Relaxed structures from a DFT study of Al(C2H5) adsorbed on Al/Rh-terminated RhAl(110)

They can include metastable forms and reference structures, such as a clean host or a free molecule. Learned potentials proposed many of the starting structures, and made any amorphous part.

A slab (Al33C2H5Rh32), relaxed in rev-vdW-DF2 with the first 32 atoms held:
72
Lattice="10.3569 0 0 -3.4523 9.7646 0 0 0 25" pbc="T T F"
Rh 0.863 1.221 6
Al 3.452 1.221 6
Rh 6.042 1.221 6
Al 8.631 1.221 6
Al 0 3.662 6
Rh 2.589 3.662 6
Al 5.178 3.662 6
Rh 7.768 3.662 6
Rh -0.863 6.103 6
Al 1.726 6.103 6
Rh 4.315 6.103 6
Al 6.905 6.103 6
Al -1.726 8.544 6
Rh 0.863 8.544 6
Al 3.452 8.544 6
Rh 6.042 8.544 6
Al 0 0 8.114
Rh 2.589 0 8.114
Al 5.178 0 8.114
Rh 7.768 0 8.114
Rh -0.863 2.441 8.114
Al 1.726 2.441 8.114
Rh 4.315 2.441 8.114
Al 6.905 2.441 8.114
Al -1.726 4.882 8.114
Rh 0.863 4.882 8.114
Al 3.452 4.882 8.114
Rh 6.042 4.882 8.114
Rh -2.589 7.324 8.114
Al 0 7.324 8.114
Rh 2.589 7.324 8.114
Al 5.179 7.324 8.114
Rh 0.873 1.21 10.192
Rh 6.033 1.231 10.191
Al 8.631 1.22 10.245
Al -0.005 3.665 10.245
Rh 2.602 3.657 10.191
Al 5.186 3.672 10.249
Rh 7.762 3.665 10.186
Rh -0.868 6.108 10.186
Al 1.726 6.103 10.245
Rh 4.32 6.098 10.186
Rh 0.85 8.549 10.192
Al 3.457 8.54 10.245
Rh 6.048 8.541 10.186
Al 3.452 1.22 10.264
Al 6.905 6.103 10.259
Al -1.733 8.535 10.251
Rh 9.474 2.443 12.245
Rh 0.854 4.9 12.245
Rh 2.598 7.305 12.244
Rh 4.336 9.762 12.245
Rh 2.605 0.021 12.331
Rh 4.302 2.421 12.322
Rh 6.033 4.87 12.266
Rh -2.581 7.335 12.267
Al 1.674 2.479 12.374
Al -1.727 4.882 12.433
Al 5.179 7.323 12.433
Al 1.78 9.727 12.373
Al 0.016 0.011 12.478
Al 6.889 2.43 12.478
Al 3.448 4.864 12.478
Al 0.005 7.342 12.478
Al 3.457 1.221 14.294
C 3.547 1.325 16.254
H 5.436 2.437 16.415
H 4.001 3.469 16.427
H 3.943 0.362 16.623
H 2.513 1.389 16.637
C 4.396 2.5 16.77
H 4.424 2.526 17.87

A slab (Al33C2H5Rh32), relaxed in rev-vdW-DF2 with the first 32 atoms held:
72
Lattice="10.3569 0 0 -3.4523 9.7646 0 0 0 25" pbc="T T F"
Rh 0.863 1.221 6
Al 3.452 1.221 6
Rh 6.042 1.221 6
Al 8.631 1.221 6
Al 0 3.662 6
Rh 2.589 3.662 6
Al 5.178 3.662 6
Rh 7.768 3.662 6
Rh -0.863 6.103 6
Al 1.726 6.103 6
Rh 4.315 6.103 6
Al 6.905 6.103 6
Al -1.726 8.544 6
Rh 0.863 8.544 6
Al 3.452 8.544 6
Rh 6.042 8.544 6
Al 0 0 8.114
Rh 2.589 0 8.114
Al 5.178 0 8.114
Rh 7.768 0 8.114
Rh -0.863 2.441 8.114
Al 1.726 2.441 8.114
Rh 4.315 2.441 8.114
Al 6.905 2.441 8.114
Al -1.726 4.882 8.114
Rh 0.863 4.882 8.114
Al 3.452 4.882 8.114
Rh 6.042 4.882 8.114
Rh -2.589 7.324 8.114
Al 0 7.324 8.114
Rh 2.589 7.324 8.114
Al 5.179 7.324 8.114
Rh 0.868 1.216 10.186
Rh 6.036 1.225 10.186
Al 8.631 1.22 10.245
Al 0.005 3.658 10.244
Rh 2.595 3.658 10.186
Rh 7.754 3.667 10.192
Rh -0.871 6.113 10.191
Al 1.726 6.103 10.245
Rh 4.325 6.092 10.192
Rh 0.857 8.547 10.186
Al 3.447 8.547 10.245
Rh 6.054 8.539 10.191
Al -1.719 8.554 10.249
Al 3.452 1.22 10.259
Al 5.172 3.652 10.251
Al 6.904 6.103 10.264
Rh 7.759 0.018 12.245
Rh -0.854 2.423 12.244
Rh 0.884 4.88 12.245
Rh 2.57 7.326 12.245
Rh 4.324 2.453 12.267
Rh 6.057 4.903 12.33
Rh 7.754 7.303 12.322
Rh -0.872 9.752 12.266
Al 5.178 -0.001 12.433
Al 1.726 2.44 12.433
Al -1.672 4.845 12.37
Al 5.127 7.36 12.377
Al 6.909 2.459 12.477
Al 3.468 4.893 12.478
Al -0.016 7.313 12.479
Al 6.9 9.746 12.477
Al 6.915 6.096 14.294
C 7.058 6.16 16.252
H -1.121 6.415 16.393
H -2.017 7.941 16.379
H 7.039 5.123 16.633
H 6.142 6.64 16.641
C -2.044 6.902 16.744
H -1.998 6.936 17.843

A slab (Al33C2H5Rh32), relaxed in rev-vdW-DF2 with the first 32 atoms held:
72
Lattice="10.3569 0 0 -3.4523 9.7646 0 0 0 25" pbc="T T F"
Rh 0.863 1.221 6
Al 3.452 1.221 6
Rh 6.042 1.221 6
Al 8.631 1.221 6
Al 0 3.662 6
Rh 2.589 3.662 6
Al 5.178 3.662 6
Rh 7.768 3.662 6
Rh -0.863 6.103 6
Al 1.726 6.103 6
Rh 4.315 6.103 6
Al 6.905 6.103 6
Al -1.726 8.544 6
Rh 0.863 8.544 6
Al 3.452 8.544 6
Rh 6.042 8.544 6
Al 0 0 8.114
Rh 2.589 0 8.114
Al 5.178 0 8.114
Rh 7.768 0 8.114
Rh -0.863 2.441 8.114
Al 1.726 2.441 8.114
Rh 4.315 2.441 8.114
Al 6.905 2.441 8.114
Al -1.726 4.882 8.114
Rh 0.863 4.882 8.114
Al 3.452 4.882 8.114
Rh 6.042 4.882 8.114
Rh -2.589 7.324 8.114
Al 0 7.324 8.114
Rh 2.589 7.324 8.114
Al 5.179 7.324 8.114
Rh 0.869 1.217 10.186
Rh 6.028 1.226 10.192
Al 8.636 1.217 10.244
Al 0 3.662 10.245
Rh 2.599 3.651 10.192
Rh 7.759 3.672 10.191
Rh -0.869 6.106 10.186
Al 1.721 6.106 10.245
Rh 4.328 6.098 10.191
Al 6.912 6.113 10.249
Rh 0.858 8.549 10.186
Al 3.452 8.544 10.245
Rh 6.047 8.539 10.186
Al 3.445 1.211 10.251
Al 5.178 3.661 10.264
Al -1.726 8.544 10.259
Rh -0.843 2.439 12.245
Rh 0.843 4.884 12.245
Rh 2.58 7.341 12.245
Rh 4.324 9.746 12.245
Rh 2.597 0.012 12.267
Rh 4.331 2.462 12.331
Rh 6.028 4.862 12.322
Rh 7.759 7.311 12.266
Al 0 -0.001 12.433
Al 6.959 2.404 12.371
Al 3.401 4.919 12.376
Al -0.001 7.323 12.433
Al 5.183 0.018 12.477
Al 1.742 2.452 12.478
Al 8.615 4.872 12.48
Al 5.174 7.305 12.477
Al 5.188 3.656 14.294
C 5.329 3.725 16.253
H 7.52 3.791 16.411
H 6.762 5.389 16.357
H 5.219 2.7 16.647
H 4.456 4.288 16.631
C 6.64 4.365 16.742
H 6.68 4.418 17.841

A slab (Al33C2H5Rh32), relaxed in rev-vdW-DF2 with the first 32 atoms held:
72
Lattice="10.3569 0 0 -3.4523 9.7646 0 0 0 25" pbc="T T F"
Rh 0.863 1.221 6
Al 3.452 1.221 6
Rh 6.042 1.221 6
Al 8.631 1.221 6
Al 0 3.662 6
Rh 2.589 3.662 6
Al 5.178 3.662 6
Rh 7.768 3.662 6
Rh -0.863 6.103 6
Al 1.726 6.103 6
Rh 4.315 6.103 6
Al 6.905 6.103 6
Al -1.726 8.544 6
Rh 0.863 8.544 6
Al 3.452 8.544 6
Rh 6.042 8.544 6
Al 0 0 8.114
Rh 2.589 0 8.114
Al 5.178 0 8.114
Rh 7.768 0 8.114
Rh -0.863 2.441 8.114
Al 1.726 2.441 8.114
Rh 4.315 2.441 8.114
Al 6.905 2.441 8.114
Al -1.726 4.882 8.114
Rh 0.863 4.882 8.114
Al 3.452 4.882 8.114
Rh 6.042 4.882 8.114
Rh -2.589 7.324 8.114
Al 0 7.324 8.114
Rh 2.589 7.324 8.114
Al 5.179 7.324 8.114
Rh 0.876 1.215 10.192
Rh 6.035 1.224 10.186
Al 8.626 1.224 10.245
Al 0 3.662 10.245
Rh 2.595 3.657 10.186
Rh 7.763 3.666 10.186
Rh -0.876 6.107 10.191
Al 1.731 6.099 10.244
Rh 4.322 6.1 10.185
Al 6.898 6.093 10.249
Al 3.452 8.544 10.244
Rh 6.05 8.534 10.191
Rh 0.854 8.555 10.192
Al 3.459 1.23 10.251
Al 5.179 3.662 10.259
Al -1.726 8.545 10.264
Rh 7.748 0.002 12.245
Rh 9.486 2.459 12.245
Rh 0.873 4.864 12.245
Rh 2.61 7.321 12.244
Rh 4.307 2.429 12.267
Rh 6.05 4.894 12.266
Rh -2.575 7.342 12.322
Rh -0.878 9.743 12.331
Al 10.305 0.036 12.377
Al 6.905 2.442 12.433
Al 3.453 4.882 12.433
Al 0.054 7.284 12.37
Al 1.722 2.422 12.478
Al -1.721 4.901 12.48
Al 5.195 7.334 12.477
Al 1.711 9.754 12.477
Al -1.715 8.533 14.293
C -1.733 8.366 16.251
H -1.177 6.244 16.386
H 7.433 6.521 16.35
H -0.778 8.76 16.642
H -2.517 9.042 16.639
C -1.972 6.924 16.73
H -2.002 6.861 17.83

A slab (Al33C2H5Rh32), relaxed in rev-vdW-DF2 with the first 32 atoms held:
72
Lattice="10.3569 0 0 -3.4523 9.7646 0 0 0 25" pbc="T T F"
Rh 0.863 1.221 6
Al 3.452 1.221 6
Rh 6.042 1.221 6
Al 8.631 1.221 6
Al 0 3.662 6
Rh 2.589 3.662 6
Al 5.178 3.662 6
Rh 7.768 3.662 6
Rh -0.863 6.103 6
Al 1.726 6.103 6
Rh 4.315 6.103 6
Al 6.905 6.103 6
Al -1.726 8.544 6
Rh 0.863 8.544 6
Al 3.452 8.544 6
Rh 6.042 8.544 6
Al 0 0 8.114
Rh 2.589 0 8.114
Al 5.178 0 8.114
Rh 7.768 0 8.114
Rh -0.863 2.441 8.114
Al 1.726 2.441 8.114
Rh 4.315 2.441 8.114
Al 6.905 2.441 8.114
Al -1.726 4.882 8.114
Rh 0.863 4.882 8.114
Al 3.452 4.882 8.114
Rh 6.042 4.882 8.114
Rh -2.589 7.324 8.114
Al 0 7.324 8.114
Rh 2.589 7.324 8.114
Al 5.179 7.324 8.114
Rh 0.869 1.217 10.186
Rh 6.028 1.226 10.192
Al 8.636 1.217 10.244
Al 0 3.662 10.245
Rh 2.598 3.651 10.192
Rh 7.759 3.672 10.191
Rh -0.869 6.106 10.186
Al 1.721 6.106 10.245
Rh 4.328 6.098 10.191
Al 6.912 6.113 10.249
Rh 0.858 8.549 10.186
Al 3.452 8.544 10.245
Rh 6.047 8.539 10.186
Al 3.445 1.211 10.251
Al 5.178 3.661 10.264
Al -1.726 8.544 10.259
Rh -0.843 2.439 12.245
Rh 0.843 4.885 12.245
Rh 2.58 7.341 12.245
Rh 4.324 9.746 12.244
Rh 2.597 0.012 12.267
Rh 4.331 2.462 12.331
Rh 6.028 4.862 12.322
Rh 7.759 7.311 12.266
Al 0 -0.001 12.433
Al 6.958 2.404 12.372
Al 3.4 4.919 12.375
Al -0.001 7.323 12.433
Al 5.183 0.018 12.477
Al 1.742 2.452 12.478
Al 8.615 4.872 12.479
Al 5.174 7.305 12.477
Al 5.185 3.658 14.294
C 5.307 3.74 16.254
H 7.476 4.046 16.426
H 6.548 5.551 16.373
H 5.307 2.708 16.645
H 4.375 4.202 16.626
C 6.537 4.518 16.754
H 6.563 4.57 17.854
